Relaxed crystal structures

Cu2Ta4O11 (C2/c), relaxed in HSE06:
{"group": "C2/c", "cell": {"a": 10.815, "b": 6.191, "c": 12.943, "beta": 106.16}, "sites": [["Cu", "4a", 0, 0, 0], ["Cu", "4b", 0, 0.5, 0], ["Ta", "4c", 0.25, 0.25, 0], ["Ta", "4e", 0, 0.6041, 0.25], ["Ta", "8f", 0.1814, 0.0592, 0.252], ["O", "4e", 0, -0.0141, 0.25], ["O", "8f", 0.0817, 0.3637, 0.9072], ["O", "8f", 0.1226, 0.3627, 0.2502], ["O", "8f", 0.1573, 0.2614, 0.7224], ["O", "8f", 0.16, 0.0864, 0.091], ["O", "8f", 0.2349, 0.0074, 0.9016]]}

Er2Te4O11 (C2/c), relaxed in HSE06:
{"group": "C2/c", "cell": {"a": 12.305, "b": 5.093, "c": 16.188, "beta": 104.72}, "sites": [["Er", "8f", 0.119, 0.2522, 0.0371], ["Te", "8f", 0.1199, 0.215, 0.6961], ["Te", "8f", 0.1305, 0.2179, 0.3767], ["O", "4e", 0, 0.6599, 0.25], ["O", "8f", 0.0235, 0.0751, 0.5955], ["O", "8f", 0.0704, 0.394, 0.4557], ["O", "8f", 0.1456, 0.4495, 0.1645], ["O", "8f", 0.2078, 0.0459, 0.9484], ["O", "8f", 0.2449, 0.0642, 0.6242]]}

Cs2Sb4O11 (C2/m), relaxed in HSE06:
{"group": "C2/m", "cell": {"a": 19.755, "b": 7.663, "c": 7.325, "beta": 96.54}, "sites": [["Cs", "4i", 0.0044, 0, 0.2504], ["Cs", "4i", 0.226, 0, 0.0025], ["Sb", "4i", 0.4238, 0, 0.3811], ["Sb", "4i", 0.4291, 0, 0.8985], ["Sb", "8j", 0.1741, 0.2447, 0.4409], ["O", "4g", 0, 0.333, 0], ["O", "4i", 0.1598, 0, 0.3768], ["O", "4i", 0.3338, 0, 0.4876], ["O", "4i", 0.3856, 0, 0.1277], ["O", "4i", 0.4777, 0, 0.6527], ["O", "8j", 0.091, 0.2504, 0.5744], ["O", "8j", 0.1262, 0.3041, 0.199], ["O", "8j", 0.2391, 0.2165, 0.6638]]}

Na2Sb4O11 (R-3c), relaxed in HSE06:
{"group": "R-3c", "cell": {"a": 6.227, "c": 35.58}, "sites": [["Na", "12c", 0, 0, 0.1676], ["Sb", "6b", 0, 0, 0], ["Sb", "18e", 0.3578, 0, 0.25], ["O", "12c", 0, 0, 0.0931], ["O", "18e", 0.7449, 0, 0.25], ["O", "36f", 0.0239, 0.284, 0.5292]]}

Bi2Te2O5(TeO3)2 (P21/c), relaxed in HSE06:
{"group": "P2_1/c", "cell": {"a": 7.034, "b": 8.102, "c": 19.842, "beta": 106.33}, "sites": [["Bi", "4e", 0.1383, 0.1166, 0.0777], ["Bi", "4e", 0.3539, 0.6095, 0.9154], ["Te", "4e", 0.0427, 0.1619, 0.2543], ["Te", "4e", 0.1852, 0.6483, 0.0702], ["Te", "4e", 0.3365, 0.1239, 0.9275], ["Te", "4e", 0.4848, 0.084, 0.7399], ["O", "4e", 0.0618, 0.6832, 0.9698], ["O", "4e", 0.0517, 0.6396, 0.343], ["O", "4e", 0.0972, 0.0742, 0.9582], ["O", "4e", 0.2136, 0.5212, 0.7707], ["O", "4e", 0.2142, 0.1595, 0.7511], ["O", "4e", 0.2425, 0.1688, 0.3936], ["O", "4e", 0.3269, 0.6553, 0.584], ["O", "4e", 0.3684, 0.5228, 0.0371], ["O", "4e", 0.3759, 0.6005, 0.1885], ["O", "4e", 0.4615, 0.176, 0.0218], ["O", "4e", 0.4704, 0.2187, 0.6625]]}

Ag2V4O11 (C2/m), relaxed in HSE06:
{"group": "C2/m", "cell": {"a": 15.617, "b": 3.517, "c": 9.584, "beta": 127.5}, "sites": [["Ag", "4i", 0.1231, 0, 0.7368], ["V", "4i", 0.1423, 0, 0.1518], ["V", "4i", 0.366, 0, 0.5747], ["O", "2a", 0, 0, 0], ["O", "4i", 0.1637, 0, 0.4073], ["O", "4i", 0.1746, 0, 0.0242], ["O", "4i", 0.3149, 0, 0.3593], ["O", "4i", 0.3498, 0, 0.7812], ["O", "4i", 0.5058, 0, 0.3218]]}

Nd2Te4O11 (C2/c), relaxed in HSE06:
{"group": "C2/c", "cell": {"a": 12.664, "b": 5.259, "c": 16.536, "beta": 104.37}, "sites": [["Nd", "8f", 0.1176, 0.2486, 0.0377], ["Te", "8f", 0.1167, 0.2198, 0.6982], ["Te", "8f", 0.1347, 0.219, 0.3755], ["O", "4e", 0, 0.6611, 0.25], ["O", "8f", 0.024, 0.0881, 0.6001], ["O", "8f", 0.0734, 0.3811, 0.4533], ["O", "8f", 0.144, 0.4565, 0.1683], ["O", "8f", 0.208, 0.039, 0.9447], ["O", "8f", 0.2545, 0.4301, 0.3749]]}

Bi2Ti4O11 (C2/m), relaxed in HSE06:
{"group": "C2/m", "cell": {"a": 14.717, "b": 3.761, "c": 10.158, "beta": 132.83}, "sites": [["Bi", "4i", 0.3887, 0, 0.1405], ["Ti", "4i", 0.1195, 0, 0.5339], ["Ti", "4i", 0.1606, 0, 0.2191], ["O", "2a", 0, 0, 0], ["O", "4i", 0.0631, 0, 0.6668], ["O", "4i", 0.1234, 0, 0.3534], ["O", "4i", 0.2091, 0, 0.0492], ["O", "4i", 0.2993, 0, 0.7583], ["O", "4i", 0.3531, 0, 0.4283]]}

Cs2I3O8(IO3) (P63), relaxed in HSE06:
{"group": "P6_3", "cell": {"a": 7.293, "c": 14.092}, "sites": [["Cs", "2b", "1/3", "2/3", 0], ["Cs", "2b", "1/3", "2/3", 0.3736], ["I", "2a", 0, 0, 0.4239], ["I", "6c", 0.142, 0.8086, 0.6751], ["O", "2a", 0, 0, 0.17], ["O", "2b", "1/3", "2/3", 0.6902], ["O", "6c", 0.0534, 0.667, 0.1832], ["O", "6c", 0.092, 0.8403, 0.8656], ["O", "6c", 0.1126, 0.7644, 0.5506]]}

Al2Te4O11 (P21/c), relaxed in HSE06:
{"group": "P2_1/c", "cell": {"a": 6.896, "b": 7.532, "c": 9.571, "beta": 99.95}, "sites": [["Al", "4e", 0.1823, 0.0021, 0.6137], ["Te", "4e", 0.1733, 0.644, 0.4137], ["Te", "4e", 0.354, 0.1416, 0.3224], ["O", "2a", 0, 0, 0], ["O", "4e", 0.0343, 0.6286, 0.2314], ["O", "4e", 0.0579, 0.6359, 0.9506], ["O", "4e", 0.2901, 0.121, 0.7826], ["O", "4e", 0.3297, 0.1459, 0.5126], ["O", "4e", 0.3724, 0.6803, 0.1484]]}

K2Sb4O11 (C2/m), relaxed in HSE06:
{"group": "C2/m", "cell": {"a": 19.54, "b": 7.573, "c": 7.191, "beta": 95.15}, "sites": [["K", "4i", 0.0118, 0, 0.2607], ["K", "4i", 0.2426, 0, 0.0023], ["Sb", "4i", 0.4243, 0, 0.3839], ["Sb", "4i", 0.4285, 0, 0.902], ["Sb", "8j", 0.1745, 0.2427, 0.4358], ["O", "4g", 0, 0.3294, 0], ["O", "4i", 0.161, 0, 0.3585], ["O", "4i", 0.3334, 0, 0.4913], ["O", "4i", 0.3831, 0, 0.1331], ["O", "4i", 0.477, 0, 0.6551], ["O", "8j", 0.0885, 0.2462, 0.5685], ["O", "8j", 0.1288, 0.3044, 0.1907], ["O", "8j", 0.2364, 0.2127, 0.6666]]}

Rb2Sb4O11 (C2/m), relaxed in HSE06:
{"group": "C2/m", "cell": {"a": 19.627, "b": 7.603, "c": 7.239, "beta": 95.65}, "sites": [["Rb", "4i", 0.0078, 0, 0.2549], ["Rb", "4i", 0.2357, 0, 0.007], ["Sb", "4i", 0.4242, 0, 0.383], ["Sb", "4i", 0.4288, 0, 0.9006], ["Sb", "8j", 0.1743, 0.2435, 0.4378], ["O", "4g", 0, 0.3307, 0], ["O", "4i", 0.1607, 0, 0.3649], ["O", "4i", 0.3336, 0, 0.4896], ["O", "4i", 0.3842, 0, 0.1311], ["O", "4i", 0.4772, 0, 0.6542], ["O", "8j", 0.0895, 0.2477, 0.5709], ["O", "8j", 0.1277, 0.304, 0.1939], ["O", "8j", 0.2374, 0.214, 0.6655]]}
